Relaxed point defects in Mg2C (Fm-3m)

Each is one defect in a periodic cell, named by the atoms that it adds and removes. Nearby atoms may have rearranged, and its site needn't be the most stable one. Unless it was free, the lattice is the bulk crystal's, which may come from another functional.

One interstitial Zn atom (C20Mg40Zn, charge +1, atomic moments summing to 0.4 μB), relaxed in r2SCAN:
61
Lattice="-2.7109 5.4218 8.1327 8.1327 5.4218 2.7109 -8.1327 5.4218 -2.7109" pbc="T T T"
Mg -6.785 6.774 -1.395
Mg -4.078 6.777 -1.357
Mg -4.059 4.068 -1.316
C -2.711 2.71 -0.001
C -5.41 5.424 -0.008
C -0.011 5.423 0.005
C -2.711 8.132 -0.001
C -0.011 10.84 0.006
Mg -1.363 4.069 1.314
Mg 1.347 4.068 1.315
Mg -6.705 6.712 1.283
Mg -4.027 6.774 1.347
Mg -4.026 9.49 1.346
Mg -4.067 4.064 1.367
Mg 4.054 4.065 1.354
Mg -1.343 6.779 1.354
Mg 1.365 6.774 1.394
Mg 4.074 6.774 1.394
Mg -1.342 9.487 1.355
Mg 1.364 9.49 1.393
C -0.005 2.711 2.701
C -2.718 5.419 2.698
C 2.722 5.42 2.703
Zn -8.131 8.134 2.702
C -5.411 8.133 2.705
C 0.007 8.131 2.722
C -2.718 10.845 2.698
Mg -1.428 4.128 3.991
Mg 1.428 4.132 3.994
Mg 6.769 6.775 4.026
Mg -1.426 12.13 3.996
Mg -4.028 6.775 4.056
Mg -1.343 6.793 4.055
Mg 1.366 6.797 4.078
Mg 4.066 6.778 4.078
Mg -4.029 9.491 4.057
Mg -1.344 9.465 4.054
Mg 1.365 9.467 4.078
Mg -9.558 9.551 4.135
Mg -6.709 9.552 4.136
Mg -4.106 12.197 4.074
C 0 5.44 5.42
C -2.699 8.132 5.413
C 2.698 8.132 5.429
C -5.415 10.841 5.432
C -0.001 10.823 5.421
C -2.722 13.554 5.424
Mg -4.066 6.777 6.765
Mg -1.366 6.797 6.764
Mg 1.343 6.797 6.788
Mg -4.066 9.485 6.763
Mg -1.368 9.469 6.764
Mg 1.341 9.47 6.786
Mg 4.025 9.491 6.786
Mg -1.424 12.136 6.846
Mg 1.425 12.137 6.847
Mg -4.104 12.196 6.784
C -0.008 8.133 8.12
C 2.717 10.845 8.143
C 0.005 13.553 8.145
Mg 4.027 9.489 9.495

One interstitial Zn atom (C48Mg96Zn, charge +2), relaxed in r2SCAN:
145
Lattice="5.4218 -10.8435 -5.4218 -5.4218 -5.4218 -10.8435 2.7109 10.8435 -8.1327" pbc="T T T"
C 2.707 -2.714 -21.685
Mg 1.354 -9.485 -20.331
Mg 1.355 -6.781 -20.332
Mg 1.354 -4.087 -20.333
Mg 4.061 -4.071 -20.325
Mg 1.365 -1.396 -20.321
C 2.708 -5.424 -18.973
C -0.004 -2.715 -18.982
C 5.418 -2.713 -18.971
C 2.722 -0.014 -18.962
Mg 1.361 -12.179 -17.624
Mg 1.364 -9.477 -17.625
Mg 1.362 -6.772 -17.627
Mg -1.357 -4.065 -17.629
Mg 1.352 -4.065 -17.627
Mg 4.044 -4.066 -17.619
Mg -1.356 -1.357 -17.612
Mg 1.345 -1.359 -17.617
Mg 4.046 -1.361 -17.617
Mg -1.367 1.346 -17.575
Mg 1.362 1.347 -17.577
Mg -1.368 4.075 -17.577
C 0.015 -10.855 -16.279
C 2.716 -8.127 -16.255
C 0.011 -5.406 -16.283
C -2.708 -2.707 -16.258
C 2.696 -2.711 -16.266
C -0.005 0.009 -16.26
C 5.416 -0.006 -16.265
C -2.708 2.711 -16.26
C 2.706 2.709 -16.261
C -0.002 5.419 -16.26
Mg -1.271 -9.571 -14.991
Mg -1.274 -6.692 -14.994
Mg -1.345 -12.241 -14.92
Mg 1.363 -12.201 -14.911
Mg 1.4 -9.495 -14.92
Mg 1.397 -6.764 -14.921
Mg 4.085 -6.778 -14.902
Mg 1.35 -4.059 -14.917
Mg 4.048 -4.067 -14.917
Mg -1.349 -4.022 -14.922
Mg 4.041 -1.361 -14.913
Mg -1.363 -1.329 -14.903
Mg 1.344 -1.35 -14.911
Mg 6.733 -1.349 -14.899
Mg 4.058 1.346 -14.904
Mg -1.356 1.369 -14.884
Mg 1.348 1.356 -14.886
Mg -1.358 4.067 -14.885
Mg 1.349 4.062 -14.889
C -2.71 -10.795 -13.554
C 2.716 -10.839 -13.554
Zn -2.715 -8.129 -13.565
C -0.051 -8.132 -13.554
C -2.714 -5.472 -13.556
C 2.711 -5.428 -13.558
C -0.011 -2.705 -13.558
C 5.417 -2.717 -13.564
C 2.706 -0.004 -13.556
C 5.42 2.705 -13.55
C 2.697 5.406 -13.566
C -2.712 0.015 -13.55
C 8.117 0.011 -13.54
C 0 2.715 -13.537
Mg 1.358 -12.204 -12.198
Mg 1.396 -9.498 -12.189
Mg 4.084 -9.483 -12.203
Mg 1.394 -6.765 -12.191
Mg 4.087 -6.778 -12.2
Mg 1.359 -4.06 -12.212
Mg 4.066 -4.073 -12.209
Mg -4.078 -4.025 -12.188
Mg -1.346 -4.023 -12.192
Mg 1.353 -1.352 -12.208
Mg 4.06 -1.367 -12.211
Mg 6.768 -1.367 -12.194
Mg -1.355 -1.331 -12.2
Mg 4.065 1.328 -12.197
Mg 6.771 1.335 -12.195
Mg -1.35 1.365 -12.186
Mg 1.357 1.351 -12.19
Mg 4.057 4.02 -12.206
Mg -1.355 4.072 -12.188
Mg 1.352 4.06 -12.186
Mg 1.314 6.764 -12.207
Mg -1.276 -9.567 -12.117
Mg -4.15 -6.697 -12.117
Mg -1.276 -6.695 -12.118
C -2.711 -8.132 -10.89
C 2.71 -2.716 -10.861
C 2.714 -8.131 -10.848
C 0.013 -5.407 -10.832
C 5.424 -5.42 -10.845
C -2.71 -2.707 -10.847
C 0.005 0.002 -10.842
C 5.422 -0.015 -10.847
C 2.721 2.704 -10.839
C -0.001 5.428 -10.839
Mg 1.357 -9.49 -9.482
Mg 4.063 -9.483 -9.49
Mg 1.361 -6.777 -9.485
Mg 4.072 -6.773 -9.494
Mg -4.068 -4.063 -9.481
Mg -1.354 -4.059 -9.486
Mg 1.361 -4.063 -9.508
Mg 4.067 -4.068 -9.512
Mg 1.361 -1.357 -9.513
Mg 4.065 -1.37 -9.513
Mg -1.348 -1.347 -9.494
Mg 1.367 1.349 -9.487
Mg 4.074 1.33 -9.495
Mg -1.329 1.36 -9.484
Mg 4.059 4.023 -9.475
Mg 1.36 4.058 -9.481
Mg 1.316 6.763 -9.476
Mg -1.348 -6.766 -9.446
Mg 3.987 6.695 -9.403
C 5.425 -8.13 -8.134
C 2.713 -5.419 -8.137
C 0.005 -2.71 -8.137
C 5.417 -2.711 -8.136
C 2.715 -0.01 -8.137
C 0.015 2.71 -8.131
C 2.7 5.406 -8.115
Mg 4.058 -9.487 -6.776
Mg 1.353 -6.785 -6.779
Mg 4.067 -6.781 -6.783
Mg -1.362 -4.068 -6.78
Mg 1.346 -4.079 -6.819
Mg 4.078 -4.076 -6.82
Mg -1.357 -1.354 -6.783
Mg 1.347 -1.346 -6.822
Mg 4.078 -1.346 -6.822
Mg 1.364 1.359 -6.781
Mg 1.358 4.064 -6.77
Mg 1.349 6.772 -6.771
C 2.71 -2.711 -5.369
C -0.013 0.014 -5.437
Mg 1.271 -1.273 -4.152
Mg 1.272 -4.153 -4.147
Mg -1.399 -1.346 -4.076
Mg 1.345 1.398 -4.076
Mg 1.357 4.088 -4.064
C 0.051 -2.712 -2.711

One interstitial Ag atom (AgC20Mg40, charge +3, atomic moments summing to 1.1 μB), relaxed in r2SCAN:
61
Lattice="-2.7109 5.4218 8.1327 8.1327 5.4218 2.7109 -8.1327 5.4218 -2.7109" pbc="T T T"
Mg -6.782 6.765 -1.397
Mg -4.083 6.774 -1.35
Mg -4.044 4.074 -1.305
C -0.019 0.024 0.01
C -2.711 2.711 -0.001
C -5.403 5.397 -0.013
C -0.02 5.402 0.01
C -2.711 8.131 -0.001
Mg -1.379 4.08 1.301
Mg 1.352 4.077 1.306
Mg -6.678 6.681 1.26
Mg -4.016 6.764 1.33
Mg -1.342 6.783 1.349
Mg -4.014 9.498 1.333
Mg -1.338 9.49 1.348
Mg -4.061 4.064 1.371
Mg 4.052 4.061 1.361
Mg 1.358 6.765 1.405
Mg 4.089 6.764 1.405
Mg 1.361 9.498 1.394
C 0.001 2.712 2.701
C -2.724 5.444 2.691
C 2.731 5.441 2.699
Ag -8.133 8.133 2.708
C -5.414 8.126 2.711
C 0.025 8.132 2.727
C -2.722 10.822 2.691
Mg -1.46 4.15 3.964
Mg 1.453 4.152 3.96
Mg -1.34 6.798 4.041
Mg 6.754 6.769 4.016
Mg -1.345 9.453 4.039
Mg -1.452 12.101 3.968
Mg -4.019 6.768 4.063
Mg 1.381 6.802 4.082
Mg 4.075 6.778 4.08
Mg -4.024 9.498 4.059
Mg 1.381 9.457 4.074
Mg -4.11 12.19 4.071
Mg -9.589 9.583 4.158
Mg -6.682 9.581 4.165
C -0.002 5.412 5.423
C -2.693 8.132 5.396
C 2.693 8.132 5.445
C -5.411 10.864 5.439
C 0.002 10.852 5.419
C -2.719 13.561 5.419
Mg -4.072 6.778 6.761
Mg -1.381 6.808 6.767
Mg 1.345 6.808 6.803
Mg -4.075 9.486 6.759
Mg -1.382 9.464 6.76
Mg 1.34 9.464 6.801
Mg 4.018 9.499 6.779
Mg -4.116 12.188 6.797
Mg -1.452 12.113 6.883
Mg 1.46 12.111 6.872
C -0.025 8.132 8.115
C -0.002 13.551 8.14
C 2.723 10.821 8.151
Mg 4.014 9.499 9.512

One interstitial Ag atom (AgC20Mg40, charge -1), relaxed in r2SCAN:
61
Lattice="-2.7109 5.4218 8.1327 8.1327 5.4218 2.7109 -8.1327 5.4218 -2.7109" pbc="T T T"
Mg -6.795 6.782 -1.405
Mg -4.081 6.778 -1.357
Mg -4.069 4.055 -1.307
C -2.711 2.71 -0.001
C -5.403 5.442 -0.009
C -0.019 5.441 0.005
C -2.711 8.132 -0.001
C -0.019 10.823 0.007
Mg -1.354 4.059 1.302
Mg 1.337 4.06 1.304
Mg -6.694 6.703 1.276
Mg -4.067 4.062 1.37
Mg 4.05 4.062 1.354
Mg -4.017 6.785 1.357
Mg -1.34 6.782 1.354
Mg 1.373 6.782 1.407
Mg 4.065 6.784 1.403
Mg -4.017 9.478 1.356
Mg -1.34 9.486 1.356
Mg 1.373 9.482 1.402
C -0.001 2.711 2.627
C -2.718 5.401 2.691
C 2.73 5.402 2.704
Ag -8.134 8.134 2.707
C -5.339 8.132 2.71
C 0.002 8.131 2.717
C -2.718 10.862 2.69
Mg -1.437 4.133 3.977
Mg 1.437 4.142 3.987
Mg -4.014 6.783 4.048
Mg 6.779 6.788 4.017
Mg -4.018 9.483 4.047
Mg -1.433 12.116 3.987
Mg -1.336 6.799 4.056
Mg 1.367 6.807 4.084
Mg 4.066 6.779 4.08
Mg -1.338 9.451 4.054
Mg 1.365 9.46 4.083
Mg -9.572 9.562 4.142
Mg -6.702 9.566 4.146
Mg -4.115 12.205 4.082
C 0.002 5.538 5.421
C -2.704 8.131 5.419
C 2.703 8.133 5.422
C -0.002 10.726 5.42
C -5.415 10.823 5.441
C -2.794 13.554 5.42
Mg -4.065 6.779 6.763
Mg -1.365 6.806 6.758
Mg 1.339 6.81 6.788
Mg -4.067 9.484 6.759
Mg -1.368 9.459 6.758
Mg 1.335 9.463 6.786
Mg 4.014 9.484 6.795
Mg -4.115 12.207 6.774
Mg -1.435 12.124 6.856
Mg 1.436 12.129 6.859
C -0.002 8.133 8.125
C 2.717 10.864 8.15
C 0 13.553 8.215
Mg 4.015 9.478 9.486

One interstitial Ag atom (AgC20Mg40, atomic moments summing to 0.2 μB), loosely relaxed in r2SCAN:
61
Lattice="-2.7109 5.4218 8.1327 8.1327 5.4218 2.7109 -8.1327 5.4218 -2.7109" pbc="T T T"
Mg -6.797 6.778 -1.407
Mg -4.08 6.776 -1.358
Mg -4.069 4.06 -1.304
C -2.711 2.71 -0.001
C -5.405 5.433 -0.007
C -0.018 5.433 0.003
C -2.711 8.132 -0.001
C -0.018 10.831 0.004
Mg -1.354 4.063 1.3
Mg 1.336 4.064 1.302
Mg -6.695 6.702 1.275
Mg -4.068 4.064 1.368
Mg 4.052 4.064 1.352
Mg -4.014 6.781 1.357
Mg -1.342 6.78 1.356
Mg 1.374 6.778 1.408
Mg 4.064 6.78 1.406
Mg -4.014 9.483 1.356
Mg -1.342 9.488 1.357
Mg 1.374 9.486 1.404
C -0.001 2.711 2.653
C -2.717 5.41 2.693
C 2.728 5.41 2.705
Ag -8.133 8.133 2.708
C -5.365 8.132 2.71
C 0.007 8.131 2.718
C -2.716 10.854 2.692
Mg -1.437 4.136 3.979
Mg 1.437 4.141 3.986
Mg -4.013 6.78 4.046
Mg 6.779 6.783 4.014
Mg -4.015 9.486 4.046
Mg -1.34 9.456 4.05
Mg -1.433 12.118 3.986
Mg -1.338 6.798 4.052
Mg 1.37 6.804 4.082
Mg 4.064 6.778 4.079
Mg 1.37 9.461 4.081
Mg -9.571 9.564 4.143
Mg -6.7 9.565 4.147
Mg -4.117 12.201 4.084
C 0.001 5.496 5.421
C -2.702 8.132 5.413
C 2.702 8.132 5.428
C -5.417 10.831 5.438
C -0.001 10.768 5.42
C -2.768 13.554 5.42
Mg -4.064 6.777 6.763
Mg -1.369 6.804 6.76
Mg 1.34 6.806 6.792
Mg -4.065 9.486 6.761
Mg -1.371 9.462 6.76
Mg 1.338 9.464 6.79
Mg 4.013 9.487 6.796
Mg -4.118 12.203 6.774
Mg -1.436 12.125 6.856
Mg 1.436 12.127 6.859
C -0.008 8.133 8.123
C 2.716 10.855 8.149
C 0 13.554 8.189
Mg 4.014 9.482 9.485

One interstitial Ag atom (AgC20Mg40, charge +2, atomic moments summing to 0.6 μB), relaxed in r2SCAN:
61
Lattice="-2.7109 5.4218 8.1327 8.1327 5.4218 2.7109 -8.1327 5.4218 -2.7109" pbc="T T T"
Mg -6.79 6.771 -1.401
Mg -4.057 4.068 -1.302
Mg -4.082 6.773 -1.348
C -2.711 2.71 -0.002
C -5.406 5.408 -0.007
C -0.015 5.41 0.004
C -2.711 8.132 -0.001
Mg -1.366 4.07 1.3
Mg 1.341 4.07 1.306
Mg -6.681 6.701 1.258
Mg -4.014 6.773 1.344
Mg -1.34 6.779 1.347
Mg -4.013 9.491 1.343
Mg -1.34 9.491 1.347
Mg -4.058 4.066 1.37
Mg 4.05 4.065 1.362
Mg 1.369 6.771 1.404
Mg 4.076 6.772 1.406
Mg 1.368 9.492 1.399
C -0.001 2.71 2.68
C -2.717 5.434 2.694
C 2.725 5.433 2.705
C 8.116 5.434 2.716
Ag -8.133 8.133 2.708
C -5.394 8.131 2.71
C 0.015 8.132 2.731
C -2.717 10.83 2.694
Mg -1.455 4.134 3.965
Mg 1.453 4.136 3.966
Mg -1.345 6.795 4.04
Mg 6.767 6.775 4.012
Mg -1.347 9.46 4.039
Mg -1.45 12.121 3.968
Mg -4.018 6.773 4.053
Mg 1.38 6.799 4.077
Mg 4.074 6.776 4.081
Mg -4.022 9.493 4.051
Mg 1.382 9.463 4.072
Mg -4.111 12.194 4.078
Mg -9.585 9.565 4.16
Mg -6.683 9.562 4.164
C -0.003 5.422 5.423
C -2.689 8.131 5.406
C 2.689 8.133 5.436
C 0.002 10.842 5.419
C -5.416 10.855 5.436
C -2.739 13.554 5.421
Mg -4.074 6.775 6.761
Mg -1.382 6.802 6.769
Mg 1.348 6.802 6.802
Mg -4.075 9.487 6.759
Mg -1.38 9.467 6.765
Mg 1.344 9.467 6.801
Mg 4.018 9.493 6.79
Mg -4.119 12.194 6.787
Mg -1.453 12.129 6.877
Mg 1.454 12.128 6.874
C -0.015 8.131 8.11
C 2.717 10.831 8.147
C 0.001 13.555 8.161
Mg 4.013 9.49 9.497

One interstitial Ag atom (AgC48Mg96, charge +1), relaxed in r2SCAN:
145
Lattice="5.4218 -10.8435 -5.4218 -5.4218 -5.4218 -10.8435 2.7109 10.8435 -8.1327" pbc="T T T"
C 2.713 -2.722 -21.689
Mg 1.355 -9.484 -20.331
Mg 1.354 -6.782 -20.332
Mg 1.357 -4.088 -20.333
Mg 4.065 -4.068 -20.33
Mg 1.359 -1.402 -20.332
C 2.708 -5.423 -18.973
C 0 -2.722 -18.975
C 5.41 -2.709 -18.979
C 2.725 -0.021 -18.956
C 0 2.71 -18.927
Mg 1.359 -12.179 -17.624
Mg 1.361 -9.479 -17.627
Mg 1.359 -6.771 -17.625
Mg -1.354 -4.065 -17.626
Mg 1.352 -4.064 -17.626
Mg 4.047 -4.068 -17.623
Mg -1.358 -1.357 -17.616
Mg 1.347 -1.358 -17.617
Mg 4.047 -1.359 -17.618
Mg -1.359 1.353 -17.571
Mg 1.357 1.354 -17.571
Mg -1.358 4.069 -17.571
C 0.022 -10.858 -16.287
C 2.722 -8.131 -16.266
C 0.017 -5.403 -16.285
C 2.703 -2.712 -16.267
C -0.004 0.001 -16.252
C 5.409 0.001 -16.267
C -2.713 2.711 -16.253
C 2.711 2.712 -16.254
C 0.002 5.425 -16.255
Mg -1.263 -9.576 -15
Mg -1.268 -6.687 -15.001
Mg -1.352 -12.244 -14.915
Mg 1.36 -12.198 -14.911
Mg 1.406 -9.489 -14.911
Mg 1.404 -6.775 -14.913
Mg 4.084 -6.777 -14.905
Mg 1.35 -4.06 -14.92
Mg 4.048 -4.067 -14.915
Mg -1.359 -4.018 -14.913
Mg 1.346 -1.354 -14.913
Mg 4.04 -1.357 -14.914
Mg 6.726 -1.355 -14.909
Mg -1.36 -1.334 -14.907
Mg -1.358 1.366 -14.885
Mg 1.355 1.354 -14.886
Mg 4.061 1.351 -14.908
Mg -1.359 4.073 -14.887
Mg 1.351 4.064 -14.89
C 2.723 -10.845 -13.554
Ag -2.711 -8.133 -13.557
C 0.046 -8.132 -13.555
C -2.712 -5.377 -13.554
C 2.718 -5.418 -13.558
C -0.001 -2.7 -13.557
C 5.41 -2.713 -13.554
C -2.708 0.01 -13.552
C 2.707 -0.005 -13.553
C 5.423 2.698 -13.557
C 2.689 5.4 -13.568
C 8.11 0.014 -13.534
C -0.002 2.712 -13.546
Mg 1.355 -12.203 -12.199
Mg 1.402 -9.492 -12.196
Mg 4.085 -9.485 -12.202
Mg 1.403 -6.775 -12.197
Mg 4.085 -6.776 -12.197
Mg 1.361 -4.06 -12.207
Mg 4.065 -4.07 -12.208
Mg -4.07 -4.021 -12.194
Mg -1.356 -4.016 -12.198
Mg 1.354 -1.355 -12.208
Mg 4.061 -1.368 -12.208
Mg 6.77 -1.365 -12.193
Mg -1.353 -1.332 -12.198
Mg 4.063 1.331 -12.201
Mg 6.773 1.335 -12.196
Mg -1.351 1.367 -12.19
Mg 1.356 1.354 -12.191
Mg 4.067 4.015 -12.2
Mg -1.355 4.07 -12.191
Mg 1.35 4.06 -12.191
Mg 1.307 6.775 -12.201
Mg -1.265 -9.574 -12.108
Mg -4.159 -6.689 -12.111
Mg -1.268 -6.686 -12.11
C 2.712 -2.712 -10.852
C 2.722 -8.135 -10.842
C 0.021 -5.4 -10.83
C 5.424 -5.421 -10.846
C -2.713 -2.698 -10.842
C 0.003 0.004 -10.845
C 5.418 -0.011 -10.847
C 2.711 2.7 -10.841
C -0.007 5.417 -10.84
C 5.422 5.376 -10.844
C 2.664 8.131 -10.843
Mg 1.353 -9.49 -9.483
Mg 4.067 -9.484 -9.489
Mg 1.36 -6.777 -9.489
Mg 4.068 -6.776 -9.491
Mg -4.068 -4.067 -9.484
Mg -1.354 -4.061 -9.491
Mg 1.359 -4.064 -9.508
Mg 4.068 -4.074 -9.512
Mg -1.352 -1.352 -9.491
Mg 1.354 -1.355 -9.514
Mg 4.068 -1.366 -9.512
Mg 4.071 1.334 -9.492
Mg -1.33 1.356 -9.484
Mg 1.364 1.353 -9.486
Mg 4.07 4.017 -9.485
Mg 1.361 4.06 -9.479
Mg 1.308 6.773 -9.484
Mg -1.352 -6.772 -9.443
Mg 3.98 6.688 -9.396
C 5.419 -8.122 -8.131
C 2.708 -5.426 -8.144
C -0.001 -2.712 -8.145
C 5.423 -2.711 -8.144
C 2.714 -0.002 -8.146
C 0.008 2.712 -8.131
C 2.694 5.402 -8.113
Mg 4.06 -9.49 -6.776
Mg 1.353 -6.783 -6.776
Mg 4.067 -6.777 -6.782
Mg -1.36 -4.067 -6.777
Mg 1.351 -4.071 -6.822
Mg 4.068 -4.07 -6.827
Mg -1.353 -1.354 -6.782
Mg 1.354 -1.354 -6.83
Mg 4.069 -1.354 -6.827
Mg 1.363 1.358 -6.782
Mg 1.359 4.063 -6.773
Mg 1.352 6.771 -6.773
C 2.71 -2.711 -5.471
C -0.015 0.021 -5.443
C 2.711 2.721 -5.423
Mg 1.267 -4.16 -4.155
Mg 1.265 -1.271 -4.161
Mg -1.403 -1.352 -4.069
Mg 1.352 1.401 -4.066
Mg 1.354 4.087 -4.065

One interstitial P atom (C20Mg40P, charge -3), relaxed in r2SCAN:
61
Lattice="-2.7109 5.4218 8.1327 8.1327 5.4218 2.7109 -8.1327 5.4218 -2.7109" pbc="T T T"
Mg -6.784 6.792 -1.403
Mg -4.093 4.044 -1.304
Mg -4.089 6.777 -1.337
C -2.711 2.71 -0.002
C -5.409 5.428 0.02
C -2.712 8.132 -0.001
Mg -1.331 4.051 1.299
Mg 1.349 4.053 1.307
Mg -6.727 6.768 1.322
Mg -1.333 6.783 1.332
Mg -1.334 9.488 1.336
Mg -4.047 4.062 1.377
Mg 4.043 4.061 1.376
Mg -4.014 6.794 1.378
Mg 1.361 6.79 1.406
Mg 4.043 6.792 1.404
Mg -4.017 9.468 1.378
Mg 1.359 9.474 1.397
C 0.013 2.715 2.401
C -2.689 5.415 2.694
C 2.727 5.416 2.733
P -8.133 8.132 2.709
C -5.113 8.131 2.724
C -0.037 8.134 2.662
C -2.689 10.849 2.696
Mg -1.391 4.066 4.01
Mg 1.397 4.088 4.035
Mg 6.8 6.799 4.016
Mg -1.383 12.169 4.028
Mg -4.015 6.791 4.059
Mg -1.32 6.799 4.057
Mg 1.365 6.815 4.099
Mg 4.087 6.779 4.087
Mg -1.326 9.443 4.061
Mg -9.54 9.501 4.09
Mg -6.752 9.51 4.109
Mg -4.022 9.474 4.059
Mg 1.361 9.458 4.096
Mg -4.11 12.214 4.07
C 0.005 5.695 5.421
C 2.76 8.135 5.384
C -0.004 10.569 5.421
C -5.444 10.837 5.435
C -3.02 13.556 5.407
C -2.759 8.13 5.458
Mg -1.358 6.81 6.744
Mg -1.366 9.454 6.745
Mg -4.085 6.779 6.755
Mg 1.327 6.815 6.784
Mg -4.089 9.484 6.752
Mg 1.32 9.459 6.783
Mg 4.016 9.476 6.784
Mg -4.116 12.217 6.751
Mg -1.395 12.183 6.813
Mg 1.392 12.191 6.822
C -2.727 10.849 8.109
C 2.689 10.849 8.146
C 0.036 8.13 8.18
C -0.015 13.549 8.44
Mg 4.012 9.469 9.464
C 5.408 10.837 10.821

One interstitial P atom (C20Mg40P, charge -1), loosely relaxed in r2SCAN:
61
Lattice="-2.7109 5.4218 8.1327 8.1327 5.4218 2.7109 -8.1327 5.4218 -2.7109" pbc="T T T"
Mg -4.022 4.071 -1.331
Mg -4.025 6.775 -1.335
Mg -6.685 6.859 -1.231
C -2.724 2.734 0.021
C -2.726 8.107 0.023
C -5.4 5.42 0.068
C -0.006 5.419 0.068
P 0.007 10.839 0.057
Mg -4.07 4.066 1.399
Mg -1.365 4.089 1.398
Mg 1.322 4.086 1.387
Mg 4.003 4.084 1.355
Mg -6.775 6.773 1.429
Mg -4.07 6.777 1.395
Mg -1.364 6.755 1.402
Mg 1.324 6.753 1.384
Mg 4.004 6.762 1.356
Mg -4.11 9.492 1.355
Mg -1.458 9.402 1.458
Mg 1.449 9.401 1.477
C 2.694 5.422 2.711
C -5.403 8.119 2.74
C -2.753 10.846 2.68
C -0.009 2.725 2.775
C -2.711 5.423 2.759
C -0.008 8.119 2.777
Mg -9.367 9.401 3.993
Mg 1.354 4.073 4.101
Mg -4.061 6.759 4.121
Mg 1.349 6.766 4.098
Mg 4.019 6.771 4.071
Mg -6.695 9.502 4.085
Mg -4.022 9.512 4.078
Mg -1.34 9.51 4.122
Mg 1.358 9.488 4.139
Mg -4.021 12.181 4.081
Mg -1.342 12.174 4.121
Mg -1.385 4.089 4.152
Mg -1.392 6.754 4.16
Mg 6.671 6.862 4.166
C 0.209 5.419 5.422
C -2.704 8.331 5.42
C 0.02 10.844 5.435
C -2.701 13.355 5.425
C 2.732 8.147 5.452
C -5.428 10.845 5.472
C -2.694 5.422 6.319
Mg -4.16 6.863 6.682
Mg -1.228 6.854 6.706
Mg 1.44 6.765 6.792
Mg -4.035 9.526 6.788
Mg -1.37 9.517 6.804
Mg 1.338 9.496 6.807
Mg 4.077 9.515 6.838
Mg -4.037 12.158 6.793
Mg -1.372 12.161 6.803
Mg 1.336 12.193 6.812
C 2.521 10.843 8.113
C 0.001 8.136 8.16
C 0.002 13.547 8.161
Mg 3.973 9.398 9.396

One interstitial P atom (C20Mg40P, charge -2, atomic moments summing to 0.1 μB), relaxed in r2SCAN:
61
Lattice="-2.7109 5.4218 8.1327 8.1327 5.4218 2.7109 -8.1327 5.4218 -2.7109" pbc="T T T"
Mg -4.022 4.065 -1.329
Mg -6.684 6.86 -1.231
C -2.713 2.738 0.025
C -2.731 8.106 0.02
C -5.397 5.442 0.071
C -0.005 5.434 0.065
P 0.008 10.804 0.082
Mg -4.076 4.061 1.394
Mg -1.361 4.086 1.396
Mg 1.323 4.085 1.381
Mg 4.012 4.083 1.352
Mg -6.779 6.779 1.433
Mg -4.069 6.786 1.398
Mg -1.365 6.761 1.405
Mg 1.33 6.76 1.387
Mg 4.005 6.766 1.362
Mg -4.111 9.494 1.356
Mg -1.474 9.392 1.469
Mg 1.464 9.387 1.494
C 2.694 5.401 2.71
C -5.406 8.128 2.735
C -2.757 10.867 2.685
C -0.008 2.724 2.766
C -2.711 5.405 2.759
C -0.013 8.123 2.775
Mg -9.358 9.394 3.993
Mg -1.382 4.08 4.147
Mg 1.343 4.073 4.099
Mg -4.064 6.768 4.107
Mg -1.391 6.763 4.145
Mg 1.352 6.776 4.088
Mg 4.016 6.777 4.066
Mg -6.704 9.501 4.08
Mg -4.022 9.504 4.073
Mg -1.343 9.499 4.12
Mg 1.361 9.482 4.14
Mg -4.028 12.192 4.085
Mg -1.34 12.184 4.126
Mg 6.672 6.861 4.166
C 0.209 5.441 5.417
C -2.707 8.315 5.415
C 0.014 10.821 5.436
C -2.7 13.369 5.424
C 2.729 8.145 5.452
C -5.424 10.821 5.469
C -2.69 5.416 6.349
Mg -4.15 6.86 6.689
Mg -1.234 6.853 6.713
Mg 1.441 6.768 6.793
Mg -4.036 9.519 6.789
Mg -1.37 9.511 6.802
Mg 1.345 9.493 6.811
Mg 4.072 9.506 6.832
Mg -6.73 12.202 6.791
Mg -4.043 12.168 6.791
Mg -1.367 12.17 6.8
Mg 1.329 12.201 6.805
C 2.522 10.866 8.106
C -0.004 8.14 8.162
C 0.009 13.545 8.162
Mg 3.968 9.393 9.393

One interstitial P atom (C20Mg40P, atomic moments summing to 0.6 μB), loosely relaxed in r2SCAN:
61
Lattice="-2.7109 5.4218 8.1327 8.1327 5.4218 2.7109 -8.1327 5.4218 -2.7109" pbc="T T T"
Mg -4.02 4.072 -1.338
Mg -4.021 6.772 -1.34
Mg -6.679 6.88 -1.225
C -2.724 2.736 0.02
C -5.413 5.421 0.047
C -2.726 8.106 0.022
P 0.009 10.839 0.047
C -0.003 5.42 0.063
Mg -4.075 4.063 1.384
Mg -1.366 4.093 1.382
Mg 1.323 4.093 1.388
Mg 4.013 4.078 1.384
Mg -1.365 6.749 1.385
Mg 1.325 6.748 1.387
Mg -6.776 6.772 1.437
Mg -4.075 6.779 1.382
Mg 4.015 6.767 1.385
Mg -4.114 9.494 1.372
Mg -1.462 9.385 1.466
Mg 1.455 9.381 1.483
C -2.721 5.422 2.744
C 2.687 5.421 2.73
C -5.411 8.127 2.743
C -2.728 10.846 2.683
C -0.009 2.726 2.768
C -0.009 8.118 2.769
Mg -9.382 9.344 3.987
Mg -1.391 4.079 4.118
Mg 1.335 4.067 4.1
Mg -4.055 6.768 4.095
Mg -1.396 6.764 4.122
Mg 1.332 6.772 4.098
Mg 4.016 6.77 4.086
Mg -6.708 9.498 4.092
Mg -4.022 9.511 4.082
Mg -1.336 9.509 4.126
Mg 1.357 9.49 4.146
Mg -4.022 12.181 4.084
Mg -1.338 12.176 4.126
Mg 6.668 6.879 4.175
C 0.12 5.419 5.432
C -2.7 8.332 5.423
C -2.699 13.354 5.427
C 2.723 8.138 5.454
C -5.426 10.844 5.457
C 0.032 10.843 5.456
C -2.696 5.422 6.305
Mg -4.154 6.916 6.685
Mg -1.246 6.917 6.699
Mg 1.427 6.764 6.802
Mg -4.03 9.54 6.786
Mg -1.362 9.535 6.81
Mg 1.354 9.489 6.818
Mg 4.081 9.502 6.811
Mg -4.031 12.145 6.791
Mg -1.364 12.148 6.809
Mg 1.352 12.196 6.82
C 2.599 10.842 8.149
C 0.008 8.146 8.164
C 0.009 13.538 8.163
Mg 3.978 9.347 9.397
